Relaxed structures from a DFT study of randomly placed Ni atoms on Si sites in Ni2Si (Pnma); 6.2 per 100 lattice sites, or 19% of the Si sites

They can include metastable forms, forms that only their symmetry keeps from distorting, and reference structures, such as a clean host or a free molecule. Many lattices were held, and may come from another functional. Learned potentials proposed many of the starting structures, and made any amorphous part.

A periodic cell (140 Ni and 52 Si atoms), relaxed in PBEsol with the lattice free:
192
Lattice="-9.7725 -3.6548 -7.1733 -9.6862 3.6764 7.041 -0.0592 10.9667 -7.0916" pbc="T T T"
Ni -9.576 6.404 -12.785
Si -13.274 8.26 -11.52
Si -8.272 8.254 -11.52
Ni -10.612 4.573 -11.201
Ni -10.589 8.231 -11.152
Ni -8.98 2.742 -10.288
Ni -8.95 6.419 -10.299
Si -11.218 6.396 -9.932
Si -6.327 6.386 -9.895
Ni -12.48 4.574 -9.262
Ni -7.641 4.573 -9.205
Ni -12.449 8.207 -9.248
Ni -7.61 8.213 -9.216
Ni -10.174 0.896 -8.917
Ni -10.053 4.604 -8.795
Ni -14.893 8.24 -8.695
Ni -5.204 8.268 -8.704
Ni -10.022 8.232 -8.641
Si -13.656 6.41 -7.976
Si -8.803 6.356 -7.958
Si -8.79 10.075 -7.939
Si -13.823 10.191 -7.87
Si -8.989 -0.759 -7.828
Ni -11.485 2.742 -7.762
Ni -8.997 2.677 -7.839
Ni -4.087 6.377 -7.808
Si -4.035 10.089 -7.785
Ni -16.255 10.071 -7.654
Ni -11.373 6.384 -7.625
Ni -6.546 6.382 -7.608
Ni -11.449 10.083 -7.638
Ni -6.539 10.054 -7.578
Ni -6.52 2.718 -7.522
Ni -1.684 10.073 -7.541
Ni -17.894 8.234 -6.78
Ni -13.058 8.269 -6.779
Ni -12.96 0.921 -6.706
Ni -12.992 4.575 -6.74
Ni -8.063 4.559 -6.668
Ni -8.126 8.22 -6.728
Ni -7.975 0.935 -6.58
Ni -3.29 8.257 -6.606
Ni -10.48 0.957 -6.543
Si -10.61 4.451 -6.541
Si -10.713 -2.694 -6.394
Si -15.61 4.573 -6.42
Si -5.727 4.592 -6.389
Si -10.772 8.25 -6.403
Si -5.8 8.185 -6.399
Si -15.602 8.279 -6.41
Ni -14.367 2.762 -5.685
Ni -14.393 6.422 -5.716
Ni -9.523 6.396 -5.705
Ni -9.512 10.06 -5.69
Ni -4.632 2.705 -5.582
Ni -14.356 10.043 -5.565
Ni -9.44 -0.945 -5.549
Ni -9.424 2.781 -5.482
Ni -4.632 6.406 -5.493
Ni -4.675 10.018 -5.528
Ni -11.874 -0.927 -5.153
Ni -11.92 2.749 -5.219
Ni -11.961 6.442 -5.247
Ni -11.926 10.033 -5.178
Ni -16.801 10.072 -5.181
Ni -6.991 -0.894 -5.131
Ni -7.042 2.749 -5.074
Ni -16.829 6.397 -5.146
Ni -7.092 6.405 -5.129
Ni -2.212 6.462 -5.141
Ni -7.1 10.068 -5.113
Ni -2.234 10.08 -5.011
Si -18.027 8.251 -4.473
Si -13.086 0.902 -4.4
Si -8.326 0.908 -4.369
Si -18.028 4.567 -4.426
Si -13.043 4.613 -4.377
Si -13.116 8.223 -4.387
Si -8.303 8.238 -4.41
Ni -3.289 4.548 -4.283
Si -8.251 4.565 -4.345
Si -3.472 8.212 -4.322
Ni -12.976 11.957 -4.28
Si -8.17 11.966 -4.342
Ni -15.377 0.968 -4.19
Ni -10.55 4.594 -4.225
Ni -10.614 0.937 -4.068
Ni -15.376 4.604 -4.137
Ni -5.698 4.588 -4.058
Ni -15.448 8.216 -4.104
Ni -10.559 8.244 -4.119
Ni -15.441 11.894 -4.115
Ni -10.498 11.873 -4.089
Ni -5.686 0.926 -4.045
Ni -5.773 8.221 -4.013
Ni -5.745 11.863 -3.992
Ni -13.76 2.748 -3.212
Ni -13.84 6.413 -3.198
Ni -8.936 6.409 -3.189
Ni -13.772 10.058 -3.16
Ni -8.965 10.074 -3.193
Ni -13.804 -0.91 -3.11
Ni -8.967 -0.919 -3.13
Ni -8.942 2.726 -3.074
Ni -4.107 2.713 -3.066
Ni -4.163 6.408 -3.055
Ni -4.086 10.06 -3.104
Ni -4.067 -0.879 -2.99
Ni -11.382 6.382 -2.951
Si -16.035 2.78 -2.883
Si -11.288 2.793 -2.914
Si -1.614 2.811 -2.89
Si -1.557 6.342 -2.878
Si -11.311 10.092 -2.865
Si -11.257 -0.889 -2.845
Si -6.335 -0.925 -2.824
Si -6.389 2.771 -2.834
Si -16.138 6.397 -2.819
Si -6.461 6.38 -2.796
Si -6.365 10.051 -2.777
Ni -12.453 0.938 -2.072
Ni -7.555 0.876 -2.121
Ni -17.352 1.013 -2.111
Ni -17.385 4.583 -2.129
Ni -7.6 8.242 -2.078
Ni -2.67 0.924 -2.019
Ni -12.566 4.531 -2.014
Ni -7.661 4.586 -2.02
Ni -2.815 4.568 -1.958
Ni -12.489 8.271 -2.043
Ni -7.591 11.823 -2.031
Ni -12.458 11.884 -1.949
Ni -14.955 0.899 -1.808
Ni -10.139 4.556 -1.828
Ni -14.96 4.632 -1.705
Ni -14.91 8.173 -1.665
Ni -10.052 8.268 -1.707
Ni -9.98 0.934 -1.568
Ni -5.15 0.933 -1.598
Ni -5.208 4.556 -1.585
Ni -10.014 11.899 -1.552
Ni -5.14 8.251 -1.522
Si -13.681 6.381 -0.856
Si -8.805 10.025 -0.862
Ni -9.008 6.345 -0.757
Si -3.974 6.383 -0.766
Si -8.719 13.746 -0.827
Ni -13.915 2.72 -0.733
Si -4.04 2.732 -0.702
Ni -16.39 2.783 -0.654
Si -9.01 2.921 -0.689
Ni -11.466 2.738 -0.621
Ni -6.669 2.755 -0.592
Ni -11.442 6.387 -0.617
Ni -1.702 2.754 -0.52
Ni -6.519 6.406 -0.474
Ni -11.357 10.034 -0.517
Ni -6.504 10.069 -0.451
Ni -17.817 0.963 0.318
Ni -8.14 0.964 0.364
Ni -12.905 4.574 0.426
Ni -12.943 8.189 0.403
Ni -8.101 8.229 0.42
Ni -12.899 0.935 0.451
Ni -3.217 0.931 0.463
Ni -7.989 4.614 0.533
Ni -15.345 1.021 0.566
Si -15.348 4.446 0.597
Ni -10.45 4.581 0.56
Si -10.612 8.12 0.584
Si -10.66 0.981 0.703
Ni -5.713 0.986 0.706
Si -5.732 4.533 0.676
Si -10.718 11.894 0.705
Ni -9.486 10.054 1.411
Ni -9.354 2.727 1.615
Ni -4.514 2.803 1.625
Ni -9.389 6.421 1.615
Ni -14.192 2.785 1.661
Ni -11.757 2.826 1.843
Ni -11.832 6.336 1.836
Ni -6.936 2.788 1.889
Ni -7.004 6.435 2.043
Si -13.04 4.585 2.739
Si -8.208 4.537 2.809
Ni -10.523 8.254 2.886
Ni -10.544 4.583 3.073
Ni -8.989 2.757 4.045
Ni -8.958 6.404 4.009
Si -11.292 2.683 4.2
Ni -6.485 2.787 4.214
Ni -9.954 4.615 5.571

A periodic cell (140 Ni and 52 Si atoms), relaxed in PBEsol with the lattice free:
192
Lattice="4.8495 -10.9672 0.0394 9.7197 7.3207 0.0546 0.0865 -0.0118 14.197" pbc="T T T"
Ni 6.502 -6.395 0.433
Ni 6.444 -2.754 0.447
Ni 6.46 0.92 0.44
Ni 1.691 -2.735 0.539
Ni 1.685 0.929 0.481
Ni 6.559 4.591 0.538
Ni 11.325 0.91 0.59
Si 8.866 -6.25 0.732
Ni 8.929 -2.747 0.716
Ni 11.442 -2.75 0.676
Si 3.882 -6.408 0.816
Si 13.735 -2.787 0.787
Si 3.973 -2.731 0.829
Ni 8.871 0.845 0.783
Si 3.948 0.905 0.791
Si 8.867 4.642 0.76
Ni 5.143 -8.216 1.493
Ni 5.136 -4.593 1.545
Ni 5.097 2.798 1.497
Ni 5.158 -0.914 1.564
Ni 9.97 2.797 1.616
Ni 10.031 6.41 1.683
Ni 10.059 -4.575 1.761
Ni 10.074 -0.938 1.795
Ni 7.617 -4.615 1.94
Ni 7.633 -0.897 1.938
Ni 7.543 2.739 2.05
Ni 7.536 -8.229 2.131
Ni 2.67 -4.596 2.105
Ni 12.452 -4.569 2.121
Ni 2.723 -0.914 2.109
Ni 12.483 -0.897 2.068
Si 6.354 -6.364 2.758
Si 1.48 -2.751 2.821
Ni 6.512 -2.751 2.82
Si 1.458 0.925 2.767
Si 6.431 0.874 2.752
Si 6.35 4.587 2.822
Si 11.252 -2.694 2.966
Si 11.239 0.843 2.954
Ni 4.09 -6.377 3.106
Ni 8.892 -6.404 3.134
Ni 4.099 -2.759 3.126
Ni 4.123 0.923 3.061
Ni 8.907 0.91 3.143
Ni 8.903 4.551 3.138
Ni 8.934 -2.743 3.154
Ni 13.768 -2.731 3.167
Ni 5.613 -8.197 3.992
Ni 5.667 -4.587 4.046
Ni 0.837 -0.911 4.042
Ni 5.711 -0.895 4.014
Ni 5.757 2.725 3.963
Ni 10.502 -4.57 4.13
Ni 10.539 2.737 4.087
Ni 10.451 -0.921 4.229
Si 8.173 -4.531 4.319
Si 8.118 -0.939 4.313
Si 8.36 -8.232 4.409
Si 3.395 -4.584 4.372
Si 13.123 -4.57 4.393
Si 3.476 -0.921 4.377
Ni 12.941 -0.877 4.394
Si 8.217 2.722 4.358
Ni 7.047 -6.424 5.045
Ni 2.171 0.946 5.002
Ni 2.196 -2.731 5.07
Ni 6.993 0.91 5.145
Ni 7.044 4.577 5.112
Ni 7.027 -2.752 5.191
Ni 11.899 -2.811 5.22
Ni 11.841 0.997 5.268
Ni 4.552 0.899 5.451
Ni 9.414 0.926 5.542
Ni 4.617 -10.058 5.602
Ni 4.605 -6.377 5.623
Ni 9.449 -6.343 5.581
Ni 4.596 -2.811 5.582
Ni 9.49 4.557 5.554
Ni 9.481 -2.756 5.662
Si 5.819 -8.232 6.288
Si 5.875 -4.575 6.342
Si 10.707 -4.592 6.432
Si 0.918 -0.956 6.385
Ni 5.715 -0.883 6.404
Ni 5.69 2.713 6.388
Si 10.641 -0.848 6.497
Ni 8.107 -0.903 6.645
Ni 8.028 2.747 6.605
Si 10.473 2.712 6.578
Ni 8.083 -8.233 6.683
Ni 3.179 -4.576 6.676
Ni 8.149 -4.575 6.725
Ni 12.985 -4.584 6.695
Ni 3.216 -0.912 6.653
Ni 13 -0.907 6.767
Ni 6.558 -6.416 7.549
Ni 1.728 0.922 7.525
Ni 1.688 -2.76 7.588
Ni 6.546 -2.751 7.615
Ni 6.544 4.564 7.624
Ni 11.371 -2.736 7.651
Ni 6.607 0.918 7.657
Ni 11.421 0.914 7.732
Si 3.998 -2.715 7.848
Si 4.15 0.912 7.755
Si 8.914 -6.455 7.867
Si 3.954 -6.392 7.913
Si 13.669 -2.765 7.928
Si 8.812 -2.702 7.901
Ni 8.964 0.969 7.872
Ni 8.943 4.509 7.874
Ni 5.169 -8.237 8.6
Ni 5.185 -4.587 8.601
Ni 10.013 -4.564 8.691
Ni 5.183 -0.919 8.72
Ni 5.198 2.722 8.729
Ni 10.075 6.445 8.717
Ni 10.053 -0.945 8.764
Ni 10.125 2.748 8.904
Ni 2.815 -4.57 9.12
Ni 12.485 -4.573 9.111
Ni 2.759 -0.939 9.138
Ni 7.624 -0.913 9.15
Ni 7.654 2.744 9.144
Ni 7.603 -8.222 9.184
Ni 7.589 -4.582 9.198
Ni 12.454 -0.912 9.251
Si 1.568 0.895 9.838
Si 6.357 -6.402 9.851
Si 1.586 -2.785 9.942
Si 6.383 -2.731 9.897
Si 6.428 0.919 9.902
Si 6.53 4.59 9.945
Si 11.364 -2.797 10.034
Si 11.292 0.966 10.049
Ni 4.111 -6.433 10.232
Ni 9.008 -6.404 10.204
Ni 9.016 -2.753 10.181
Ni 4.12 -2.741 10.19
Ni 13.876 -2.722 10.212
Ni 4.091 0.903 10.208
Ni 9.007 4.571 10.242
Ni 8.959 0.929 10.271
Ni 5.74 -8.235 11.09
Ni 5.69 -4.577 11.087
Ni 0.907 -0.91 11.101
Ni 5.689 -0.898 11.136
Ni 5.757 2.736 11.123
Ni 10.619 -4.589 11.191
Ni 10.642 -0.925 11.186
Ni 10.58 2.745 11.294
Si 8.361 -4.569 11.437
Si 8.337 -0.926 11.416
Si 8.33 -8.224 11.484
Ni 3.307 -4.572 11.454
Ni 13.058 -4.534 11.463
Si 13.154 -0.953 11.523
Si 3.388 -0.938 11.451
Si 8.293 2.773 11.487
Ni 7.082 -6.394 12.125
Ni 7.051 -2.747 12.143
Ni 2.25 0.931 12.164
Ni 7.117 0.908 12.176
Ni 2.166 -2.682 12.289
Ni 11.946 0.834 12.342
Ni 7.056 4.544 12.286
Ni 11.875 -2.698 12.406
Ni 4.629 -10 12.613
Ni 9.459 -2.699 12.566
Ni 4.662 -6.452 12.726
Ni 9.483 -6.442 12.666
Ni 4.619 -2.742 12.68
Ni 4.688 0.939 12.72
Ni 9.54 0.88 12.69
Ni 9.477 4.536 12.671
Si 5.924 -8.261 13.416
Si 5.795 -4.58 13.394
Si 5.818 -0.937 13.443
Si 5.939 2.776 13.447
Ni 0.853 -0.911 13.488
Ni 10.534 -4.519 13.617
Si 10.739 2.728 13.57
Ni 8.045 -4.548 13.665
Si 10.572 -0.985 13.682
Ni 8.065 -0.945 13.676
Ni 8.201 -8.214 13.842
Ni 3.341 -4.579 13.829
Ni 12.962 -4.563 13.803
Ni 3.297 -0.917 13.781
Ni 12.984 -0.931 13.847
Ni 8.208 2.736 13.815

A periodic cell (140 Ni and 52 Si atoms), relaxed in PBEsol with the lattice free:
192
Lattice="-9.7248 -7.2984 0.0692 -9.7286 7.3034 0.0696 0.099 -0.0004 -14.229" pbc="T T T"
Ni -3.113 0.918 -13.752
Ni -12.838 -2.735 -13.68
Ni -8.021 -2.732 -13.688
Ni -12.831 0.927 -13.686
Ni -7.989 0.919 -13.743
Ni -8.003 4.561 -13.719
Ni -17.685 0.915 -13.649
Ni -12.817 4.573 -13.648
Si -10.506 -6.387 -13.413
Si -5.731 -2.757 -13.439
Ni -15.244 0.916 -13.373
Si -5.696 0.916 -13.368
Si -10.509 4.569 -13.45
Si -15.451 -2.71 -13.348
Si -10.536 -2.736 -13.341
Si -10.593 0.917 -13.34
Ni -4.469 -0.911 -12.687
Ni -4.464 2.741 -12.685
Ni -9.3 -4.565 -12.603
Ni -9.33 -0.892 -12.635
Ni -9.318 2.728 -12.64
Ni -9.306 6.392 -12.625
Ni -14.146 -0.972 -12.514
Ni -14.138 2.806 -12.525
Ni -6.818 -4.606 -12.345
Ni -2.03 -0.876 -12.33
Ni -11.759 -4.566 -12.194
Ni -11.751 -0.962 -12.158
Ni -16.595 -0.853 -12.188
Ni -6.896 -0.847 -12.23
Ni -6.891 2.667 -12.216
Ni -11.739 2.778 -12.209
Si -8.184 0.907 -11.391
Ni -7.928 -2.79 -11.281
Ni -12.947 0.92 -11.31
Si -3.143 0.91 -11.299
Si -12.869 4.627 -11.267
Ni -7.965 4.574 -11.285
Ni -10.332 -6.38 -11.158
Si -12.888 -2.778 -11.244
Ni -5.452 -2.73 -11.183
Si -17.724 1.009 -11.242
Ni -10.367 4.577 -11.193
Ni -15.207 -2.742 -11.1
Ni -10.375 -2.732 -11.065
Ni -15.322 0.87 -10.991
Ni -10.469 0.906 -11.037
Ni -5.582 0.912 -11.026
Ni -4.095 -0.89 -10.154
Ni -8.974 -4.565 -10.079
Ni -8.941 -0.911 -10.128
Ni -13.819 2.747 -10.068
Ni -8.934 2.703 -10.106
Ni -4.091 2.725 -10.139
Ni -8.905 6.436 -10.145
Ni -6.519 -4.525 -9.981
Si -6.422 -1.035 -9.952
Ni -13.824 -0.915 -10.032
Ni -1.585 -0.898 -10.014
Ni -11.338 -4.569 -9.866
Si -16.207 -1 -9.862
Si -11.311 2.738 -9.926
Si -6.45 2.836 -9.927
Si -11.262 -0.919 -9.842
Ni -7.495 0.877 -9.141
Ni -12.403 0.892 -8.996
Ni -2.754 0.919 -8.994
Ni -12.509 4.547 -8.968
Ni -12.476 -2.695 -8.927
Ni -7.641 -2.705 -8.925
Ni -17.311 0.861 -8.924
Ni -7.674 4.559 -8.916
Ni -10.118 4.528 -8.825
Ni -10.051 -6.359 -8.67
Ni -14.942 -2.758 -8.649
Ni -10.046 -2.739 -8.555
Ni -5.19 -2.726 -8.639
Ni -14.85 0.915 -8.539
Ni -9.94 0.924 -8.543
Ni -5.12 0.945 -8.536
Si -3.919 -0.922 -7.862
Si -8.78 -4.596 -7.83
Si -8.778 -0.933 -7.821
Si -13.694 2.76 -7.792
Si -3.915 2.799 -7.806
Si -13.748 -0.985 -7.701
Ni -1.683 -0.914 -7.659
Si -8.915 2.903 -7.727
Ni -8.983 6.316 -7.74
Ni -6.465 -0.903 -7.553
Ni -11.399 2.729 -7.575
Ni -6.554 2.721 -7.58
Ni -6.463 -4.556 -7.549
Ni -16.24 -0.9 -7.503
Ni -11.346 -0.903 -7.457
Ni -11.297 -4.572 -7.43
Ni -8.118 0.943 -6.678
Ni -8.128 -2.756 -6.551
Ni -12.971 0.913 -6.591
Ni -3.176 0.921 -6.608
Ni -12.843 -2.739 -6.474
Ni -17.793 0.899 -6.512
Ni -12.938 4.567 -6.535
Ni -7.932 4.572 -6.464
Ni -10.427 4.589 -6.448
Si -10.556 -6.482 -6.342
Ni -15.309 -2.739 -6.307
Si -5.816 -2.731 -6.293
Si -10.681 0.945 -6.261
Si -5.833 0.927 -6.279
Si -10.585 -2.733 -6.205
Si -15.514 0.911 -6.241
Ni -4.55 -0.898 -5.563
Ni -9.447 -4.611 -5.507
Ni -9.443 -0.861 -5.522
Ni -14.28 2.744 -5.483
Ni -4.542 2.655 -5.507
Ni -14.265 -0.839 -5.408
Ni -9.389 2.688 -5.443
Ni -9.355 6.422 -5.372
Ni -2.066 -0.878 -5.216
Ni -6.986 -4.635 -5.114
Ni -6.988 -0.833 -5.11
Ni -11.819 2.706 -5.112
Ni -16.671 -0.887 -4.975
Ni -6.961 2.722 -5.03
Ni -11.861 -4.553 -4.926
Ni -11.859 -0.903 -4.924
Si -8.23 0.924 -4.299
Si -3.346 0.851 -4.31
Si -13.15 -2.735 -4.238
Ni -8.027 -2.732 -4.189
Si -17.951 0.902 -4.185
Si -13.073 0.972 -4.239
Ni -12.886 4.584 -4.167
Si -8.185 4.57 -4.24
Ni -5.541 -2.731 -4.045
Ni -10.445 4.554 -4.032
Ni -10.53 -6.401 -3.912
Ni -15.408 -2.738 -3.88
Ni -10.433 -2.727 -3.911
Ni -15.356 0.937 -3.887
Ni -10.516 0.931 -3.889
Ni -5.643 0.902 -3.923
Ni -3.998 2.718 -3.065
Ni -8.893 -4.579 -3.017
Ni -13.708 -0.895 -2.974
Ni -8.896 -0.882 -3.016
Ni -4.101 -0.907 -3.01
Ni -8.907 2.738 -3.007
Ni -8.938 6.384 -2.976
Si -1.563 -1.01 -2.897
Ni -13.8 2.752 -2.945
Si -6.4 -4.48 -2.845
Si -6.412 -0.993 -2.823
Si -11.271 2.823 -2.801
Si -11.141 -4.549 -2.683
Si -16.005 -0.901 -2.677
Si -11.149 -0.913 -2.667
Si -6.277 2.736 -2.716
Ni -12.371 -2.74 -1.97
Ni -12.355 0.945 -1.956
Ni -7.487 0.914 -2.006
Ni -2.621 0.886 -2.047
Ni -7.502 4.564 -1.981
Ni -7.562 -2.732 -1.864
Ni -17.228 0.912 -1.932
Ni -12.432 4.559 -1.827
Ni -5.118 -2.726 -1.502
Ni -14.798 0.914 -1.488
Ni -9.956 4.554 -1.502
Ni -9.917 -6.366 -1.446
Ni -14.783 -2.735 -1.397
Ni -9.963 -2.727 -1.405
Ni -9.933 0.905 -1.41
Ni -5.051 0.927 -1.443
Si -8.73 -4.564 -0.694
Si -8.72 -0.909 -0.711
Si -3.857 -0.92 -0.724
Si -8.729 2.747 -0.721
Si -3.846 2.743 -0.747
Si -8.742 6.39 -0.697
Si -13.675 -0.871 -0.605
Si -13.674 2.731 -0.609
Ni -6.455 -4.577 -0.513
Ni -1.551 -0.901 -0.518
Ni -11.305 -4.563 -0.376
Ni -16.196 -0.908 -0.393
Ni -11.353 -0.904 -0.372
Ni -6.424 -0.895 -0.439
Ni -11.316 2.732 -0.428
Ni -6.438 2.74 -0.414
